Relaxed structures: amorphous Co37Fe29B24Ta10

A learned potential made each cell by melting and quenching, and DFT then relaxed it at 0 K.

A cell of the glass, with its volume free (B24Co36Fe29Ta10), relaxed in r2SCAN:
99
Lattice="10.1166 0 0 0 10.1166 0 0 0 10.1166" pbc="T T T"
B 2.191 1.302 0.188
B 9.651 5.465 0.16
Fe 1.623 4.726 0.349
B 3.724 5.029 0.63
Co 3.995 0.23 0.742
Ta 0.867 7.273 0.866
Ta 3.841 2.823 1.049
Co 1.348 9.793 1.043
Fe 7.472 0.662 1.061
Co 8.947 8.891 1.143
Co 7.857 5.002 1.236
Co 6.402 2.94 1.417
Co 1.161 2.445 1.529
B 4.746 7.808 1.501
Fe 3.134 6.596 1.601
B 5.512 1.169 1.658
Fe 8.696 2.773 1.72
Co 6.79 7.245 1.696
B 2.585 1.062 1.962
Fe 5.367 5.171 2.07
Co 0.078 4.705 2.208
Co 9.436 0.655 2.353
Co 5.632 9.408 2.389
Co 9.036 6.708 2.456
Fe 2.571 4.618 2.637
Ta 2.974 8.769 2.789
Fe 4.155 0.997 3.281
Co 0.155 8.621 3.265
Fe 1.358 0.531 3.446
Fe 6.931 1.266 3.445
Co 4.917 3.211 3.39
Fe 7.731 8.816 3.433
Fe 0.06 2.782 3.586
Co 7.263 3.831 3.582
B 3.29 6.513 3.609
Co 5.11 7.242 3.557
Co 1.355 6.555 3.65
Fe 7.188 6.134 3.797
Fe 2.569 2.622 3.916
B 9.008 4.823 4.108
Co 9.418 0.467 4.626
Co 3.714 4.913 4.732
B 5.784 4.714 4.815
B 2.739 9.844 4.885
Fe 9.368 6.907 4.998
Ta 5.099 9.422 4.998
Ta 0.843 4.56 5.345
Fe 3.027 7.736 5.319
B 3.688 1.127 5.437
Fe 5.804 2.544 5.444
Ta 8.544 2.608 5.416
B 8.819 8.895 5.359
Fe 1.363 1.254 5.621
Co 7.108 7.823 5.564
Co 7.355 0.192 5.807
B 1.21 6.82 5.842
Fe 5.163 6.647 5.935
Fe 0.762 8.938 5.965
Ta 7.721 5.256 6.262
Ta 3.102 2.968 6.653
B 0.644 2.717 6.771
Fe 2.878 5.695 6.826
Co 5.245 4.454 6.875
Co 5.132 1.044 7.094
Fe 2.916 9.861 7.051
Co 9.303 0.976 7.304
B 2.002 7.667 7.26
Fe 8.657 8.194 7.339
Co 9.291 3.751 7.428
Fe 6.078 9.064 7.462
B 7.19 0.834 7.69
Fe 7.042 2.92 7.723
Co 4.095 7.889 7.832
Ta 0.15 6.196 7.904
Co 6.444 6.715 8.033
B 4.995 2.879 8.106
Co 1.405 4.066 8.086
B 4.564 5.914 8.052
Fe 1.251 1.409 8.195
Co 0.75 8.839 8.618
Co 3.551 1.673 8.847
B 4.328 9.879 8.762
Co 3.642 4.251 8.898
Co 8.061 5.013 8.948
B 8.159 1.673 8.983
Co 2.458 6.441 9.028
Co 8.191 9.712 9.028
B 2.458 10.038 9.231
Fe 5.935 1.438 9.495
B 1.941 2.897 9.6
Fe 5.874 4.296 9.575
Fe 8.547 7.247 9.73
B 7.661 3.115 9.837
Co 9.76 3.441 9.8
Ta 6.095 8.725 9.949
B 6.771 6.243 10.022
Co 4.831 6.5 9.981
Fe 9.88 0.995 10.064
Co 3.146 8.347 10.063

A cell of the glass, with its volume free (B24Co38Fe29Ta10), relaxed in r2SCAN:
101
Lattice="10.1748 0 0 0 10.1748 0 0 0 10.1748" pbc="T T T"
Co 5.245 7.84 0.1
Fe 1.188 10.038 0.343
Co 6.197 10.091 0.254
Co 9.953 1.736 0.542
B 3.321 2.702 0.525
Fe 3.436 4.791 0.616
Fe 9.182 4.334 0.836
B 5.48 4.541 0.788
Ta 1.146 6.327 0.819
Co 6.826 6.072 1.198
Co 1.491 3.486 1.381
Co 6.908 3.33 1.598
Co 7.408 8.339 1.564
Fe 2.44 1.348 1.742
Fe 5.148 1.63 1.697
Co 3.496 7.144 1.661
B 1.92 8.454 1.684
Fe 3.864 9.476 1.718
Fe 9.943 8.843 1.882
B 5.417 7.593 2.115
Ta 7.938 0.641 2.187
Fe 8.994 6.599 2.206
B 0.353 0.886 2.264
Co 5.065 5.414 2.546
Co 9.373 2.734 2.609
Co 2.651 5.364 2.792
Co 5.819 9.527 2.887
Fe 3.383 3.177 2.981
Fe 0.302 4.763 2.988
Co 1.711 9.815 3.249
Fe 7.881 4.732 3.29
Ta 1.318 7.237 3.598
B 6.16 1.184 3.732
Co 5.605 3.102 3.73
Co 6.661 7.187 3.664
Co 1.221 2.305 3.768
Co 9.741 0.525 4.017
Co 4.068 7.318 3.96
Co 8.907 8.297 3.989
Ta 3.782 0.84 4.199
B 6.095 5.333 4.23
B 9.496 6.212 4.168
B 1.953 4.405 4.306
Ta 8.031 2.482 4.625
Co 7.439 -0.001 4.749
Co 4.056 4.788 4.722
B 0.629 9.095 4.907
Fe 5.406 9.021 5.12
Fe 0.167 4.662 5.349
Fe 8.01 5.799 5.45
Co 1.706 0.545 5.636
Co 2.664 8.397 5.64
Fe 2.444 3.016 5.653
B 4.547 3.042 5.695
Co 5.718 1.453 5.799
Co 6.347 4.153 5.757
Co 10.117 2.138 6.03
Fe 2.348 5.963 6.004
Co 0.036 7.335 5.951
Co 7.487 7.99 5.952
Ta 5.275 6.583 6.106
Co 9.237 9.729 6.13
B 0.96 9.152 6.681
B 6.775 9.852 6.723
Fe 4.153 9.892 6.85
Fe 7.806 1.416 6.984
B 1.691 1.725 7.231
Fe 4.005 4.502 7.223
B 0.624 5.743 7.206
Ta 8.701 3.819 7.345
B 9.153 6.348 7.426
Fe 3.689 2.111 7.533
Fe 1.271 3.702 7.589
Fe 6.05 3.183 7.718
Co 7.203 5.99 7.671
Fe 3.653 7.543 7.879
Fe 5.954 8.388 7.916
Co 8.467 8.303 7.975
Co 2.237 10.041 8.123
Ta 9.971 0.774 8.238
Fe 5.678 0.829 8.307
Ta 0.699 7.855 8.491
B 7.528 10.042 8.534
Fe 2.345 5.678 8.615
B 3.132 3.672 9.026
Co 10.016 5.237 8.978
B 4.423 9.316 9.027
Co 5.073 5.598 9.05
B 10.009 3.158 9.279
Co 1.785 2.099 9.354
B 6.692 6.825 9.387
Fe 7.219 4.631 9.624
Ta 7.706 2.036 9.686
B 1.399 4.183 9.718
B 7.232 8.506 9.667
Co 5.063 3.049 9.78
Co 3.774 0.814 9.877
B 3.599 6.641 9.914
Fe 2.745 8.431 9.903
Fe 8.771 6.974 9.982
Co 8.814 9.654 10.124

A cell of the glass, with its volume free (B24Co36Fe29Ta10), relaxed in r2SCAN:
99
Lattice="10.1347 0 0 0 10.1347 0 0 0 10.1347" pbc="T T T"
Co 8.979 8.856 0.024
Co 0.494 6.417 0.139
Fe 0.598 3.327 0.16
Co 2.726 4.963 0.202
Fe 4.923 6.336 0.16
Fe 2.769 10.073 0.434
Co 5.872 2.651 0.472
Fe 5.213 0.268 0.599
B 4.377 8.51 0.652
Fe 0.308 0.63 0.769
B 7.535 3.908 0.927
Ta 3.136 2.386 1.12
Ta 7.623 0.948 1.208
Fe 6.646 8.473 1.321
Co 0.906 8.372 1.376
B 1.216 4.942 1.649
Fe 7.03 5.795 1.734
B 2.952 8.472 1.718
Fe 9.344 4.74 1.834
Co 2.487 6.548 1.84
Fe 8.791 7.265 1.778
Fe 4.985 4.466 1.86
B 1.097 1.778 2.206
Co 9.28 2.436 2.229
B 2.81 4.577 2.22
B 0.497 6.515 2.289
Co 5.352 1.849 2.624
Ta 4.938 7.211 2.574
Fe 9.15 9.611 2.696
Co 1.797 10.08 2.697
Co 4.112 9.764 2.796
Fe 7.239 3.631 2.925
Co 1.438 3.388 3.17
B 3.612 3.472 3.219
Fe 6.476 9.709 3.28
Fe 2.236 7.902 3.731
Co 3.738 5.536 3.756
Co 7.418 7.685 3.787
Fe 2.932 1.673 3.919
Co 1.178 5.517 3.851
Co 10.001 7.661 3.901
Co 0.31 1.301 4.013
Fe 8.734 5.588 4.047
Ta 7.761 1.604 4.313
Co 6.257 5.639 4.396
B 0.795 9.474 4.428
Fe 5.244 3.333 4.459
Fe 4.993 0.75 4.76
B 7.402 3.954 4.99
B 1.464 2.668 5.111
Fe 9.63 3.425 5.125
Ta 4.59 8.137 5.071
Fe 8.955 9.495 5.121
Co 2.727 9.771 5.254
Fe 3.012 4.117 5.464
B 4.484 5.809 5.636
Co 2.565 6.559 5.668
Co 6.726 9.425 5.734
Co 8.49 7.287 5.96
Fe 0.432 5.651 6.108
Co 0.817 8.237 6.135
Co 3.404 1.826 6.262
B 7.795 2.95 6.336
Ta 0.708 0.853 6.454
Fe 6.183 6.974 6.51
Co 6.037 1.727 6.554
Ta 5.736 4.203 6.809
Fe 8.348 4.98 6.757
Fe 8.223 0.966 6.87
Co 4.802 9.85 7.039
Co 1.533 3.311 7.097
B 9.448 9.217 7.181
Co 3.065 8.231 7.306
B 2.756 0.178 7.432
B 3.558 3.494 7.461
B 1.54 6.922 7.613
Co 9.456 3.051 7.706
Co 7.623 8.769 7.841
Ta 3.65 5.769 7.91
B 7.631 6.493 7.914
B 7.262 2.834 8.027
Co 9.571 7.151 8.115
B 5.926 6.37 8.412
Fe 0.983 5.049 8.488
Ta 4.348 1.725 8.678
Co 6.738 0.942 8.83
Ta 1.055 9.032 8.776
B 3.558 9.484 8.821
Co 9.347 0.779 8.859
Fe 1.673 1.511 8.89
Co 5.284 8.318 8.904
B 2.715 3.488 9.02
Fe 6.363 4.549 9.355
Fe 8.737 5.149 9.51
Co 7.363 7.128 9.734
B 7.006 9.34 9.662
Co 8.33 2.739 9.764
B 4.377 3.966 9.785
Co 2.861 7.591 9.79

A cell of the glass, with its volume free (B24Co38Fe29Ta10), relaxed in r2SCAN:
101
Lattice="10.1909 0 0 0 10.1909 0 0 0 10.1909" pbc="T T T"
Co 9.444 0.655 0.069
Co 6.346 4.468 0.068
B 5.991 6.442 0.139
Fe 0.336 7.34 0.15
Co 5.891 0.369 0.321
Co 1.38 1.862 0.329
Fe 1.984 5.164 0.301
Co 1.342 9.669 0.324
Ta 8.175 8.735 0.589
B 3.556 9.297 0.69
B 10.077 5.334 0.801
B 6.273 2.527 0.928
B 9.527 2.333 1.042
Co 2.539 7.546 1.107
Co 5.781 8.195 1.11
Co 3.469 1.051 1.153
Ta 4.045 3.706 1.207
Fe 8.476 4.087 1.34
Co 4.411 6.151 1.382
Fe 7.771 1.279 1.696
B 0.998 6.085 1.868
B 0.185 8.727 1.941
Co 6.791 5.951 1.964
Ta 1.028 3.498 2.106
Fe 9.074 6.824 2.162
Co 0.113 0.743 2.338
B 6.704 9.703 2.383
B 2.058 1.38 2.536
Fe 2.152 9.448 2.529
Co 5.378 1.421 2.619
B 7.181 7.885 2.666
Fe 4.565 9.393 2.668
Fe 6.459 3.534 2.76
Co 2.626 5.386 2.801
B 3.18 7.379 3.036
Fe 8.724 9.394 3.07
Co 3.382 2.781 3.243
Co 8.974 2.76 3.271
B 8.118 4.803 3.275
Co 10.146 5.144 3.427
Co 1.165 7.368 3.45
Fe 5.145 7.194 3.556
Fe 4.772 4.836 3.816
Fe 7.22 1.182 4.047
Co 1.081 1.873 4.297
Co 7.246 6.34 4.255
Fe 3.112 0.782 4.399
Co 6.762 8.758 4.419
Co 0.642 9.531 4.521
Co 3.154 8.671 4.606
Fe 9.277 7.468 4.775
Co 5.201 0.083 4.89
Ta 2.127 3.991 4.932
B 8.78 5.266 4.876
Co 7.152 4.024 5.005
Fe 9.286 1.087 5.096
Co 3.2 6.341 5.058
B 8.609 9.363 5.107
Ta 5.073 2.573 5.307
Co 9.665 3.513 5.422
Fe 0.397 5.724 5.717
Ta 5.578 5.834 6.089
Fe 1.503 7.748 6.106
Fe 7.291 0.119 6.345
B 0.503 2.042 6.394
Co 2.053 10.004 6.448
B 4.125 0.778 6.547
Fe 7.544 7.888 6.526
Co 7.626 2.459 6.563
Co 2.507 2.061 6.656
B 2.107 5.59 6.706
Ta 4.722 8.691 6.71
B 9.663 7.226 6.796
Co 9.821 9.305 6.818
Fe 3.696 4.258 6.95
B 9.143 1.222 7.179
Ta 8.485 5.108 7.239
Co 1.043 3.894 7.357
B 9.474 2.937 7.532
B 4.279 2.318 7.557
Co 3.424 6.757 7.569
Co 5.883 1.062 7.848
Fe 5.992 3.809 7.761
Fe 0.677 6.269 8.23
Fe 0.737 0.986 8.311
B 2.381 5.051 8.448
Fe 6.416 6.613 8.388
Fe 1.802 8.552 8.449
Co 8.761 7.665 8.511
Co 8.226 10.133 8.475
Co 6.288 8.967 8.703
Ta 3.47 0.367 8.814
Co 2.721 3.022 9.046
B 10.015 9.208 9.114
Fe 4.402 5.247 9.187
Ta 7.896 2.397 9.258
B 2.536 6.685 9.377
Fe 5.016 2.409 9.521
Fe 0.034 3.741 9.549
Fe 4.313 7.907 9.493
Co 8.38 5.853 9.936
